Relaxed structures: Aea2 Si2CN4(100) on Fm-3m HfO2(110)

2 cells of Si2CN4(100) on 4 of HfO2(110), with [001] along [001]; the film is strained by +4.2% and +2.2% in the plane and −2.1% along its normal. The learned potential PET-MAD placed the film on the substrate, for up to three pairs of terminations. DFT then relaxed up to 6 Å on each side of the interface, with the rest of the substrate held and the rest of the film rigid, and the same atoms of each slab alone.

The strained slab of Aea2 Si2CN4(100) alone (14 C, 56 N and 28 Si atoms), relaxed in r2SCAN+rVV10:
98
Lattice="0 5.0379 0 -14.2494 0 0 0 0 30.72" pbc="T T F"
N -12.877 0.978 6.689
N -5.753 3.497 6.689
N -3.721 1.492 7.198
Si -5.29 2.041 7.216
N -10.845 4.011 7.198
Si -12.415 4.56 7.216
C -2.506 1.629 7.294
C -9.631 4.148 7.294
N -1.317 1.703 7.393
N -8.442 4.222 7.393
Si -13.868 1.781 7.76
Si -6.743 4.3 7.76
N -6.399 0.984 8.007
N -13.524 3.503 8.007
N -13.667 0.985 9.34
N -6.542 3.504 9.34
Si -6.946 1.798 9.486
Si -14.071 4.317 9.486
N -8.625 1.603 9.756
N -1.5 4.122 9.756
C -9.82 1.625 9.965
C -2.695 4.144 9.965
N -11.014 1.602 10.168
N -3.89 4.121 10.168
Si -12.69 1.798 10.522
Si -5.565 4.316 10.522
N -5.977 0.982 10.693
N -13.102 3.501 10.693
N -13.085 0.984 12.014
N -5.96 3.503 12.014
Si -5.562 1.794 12.182
Si -12.687 4.313 12.182
N -3.903 1.461 12.521
N -11.027 3.98 12.521
C -2.711 1.641 12.675
C -9.836 4.16 12.675
N -1.52 1.769 12.839
N -8.644 4.288 12.839
Si -14.085 1.821 13.186
Si -6.96 4.34 13.186
N -6.568 1.002 13.365
N -13.693 3.521 13.365
N -13.691 1.003 14.671
N -6.566 3.522 14.671
Si -6.96 1.822 14.848
Si -14.085 4.341 14.848
N -8.645 1.766 15.19
N -1.52 4.285 15.19
C -9.835 1.637 15.354
C -2.711 4.156 15.354
N -11.026 1.463 15.513
N -3.902 3.982 15.513
Si -12.686 1.795 15.852
Si -5.561 4.314 15.852
N -5.962 0.985 16.021
N -13.086 3.503 16.021
N -13.085 0.984 17.349
N -5.96 3.503 17.349
Si -5.562 1.794 17.517
Si -12.687 4.313 17.517
N -3.903 1.461 17.856
N -11.027 3.98 17.856
C -2.711 1.641 18.01
C -9.836 4.16 18.01
N -1.52 1.769 18.174
N -8.644 4.288 18.174
Si -14.085 1.821 18.521
Si -6.96 4.34 18.521
N -6.568 1.002 18.7
N -13.693 3.521 18.7
N -13.7 1 20.011
N -6.575 3.519 20.011
Si -6.979 1.817 20.178
Si -14.103 4.336 20.178
N -8.661 1.658 20.527
N -1.537 4.177 20.527
C -9.855 1.663 20.722
C -2.73 4.182 20.722
N -11.049 1.624 20.928
N -3.924 4.143 20.928
Si -12.723 1.819 21.213
Si -5.598 4.338 21.213
N -6.013 1.003 21.375
N -13.138 3.522 21.375
N -13.25 1.008 22.701
N -6.126 3.527 22.701
Si -5.796 1.807 22.953
Si -12.921 4.326 22.953
N -4.088 1.735 23.301
N -11.213 4.254 23.301
C -2.901 1.665 23.387
C -10.026 4.184 23.387
N -1.684 1.511 23.459
Si -0.113 2.076 23.47
N -8.809 4.03 23.459
Si -7.238 4.595 23.47
N -6.799 1.012 24.024
N -13.924 3.531 24.024
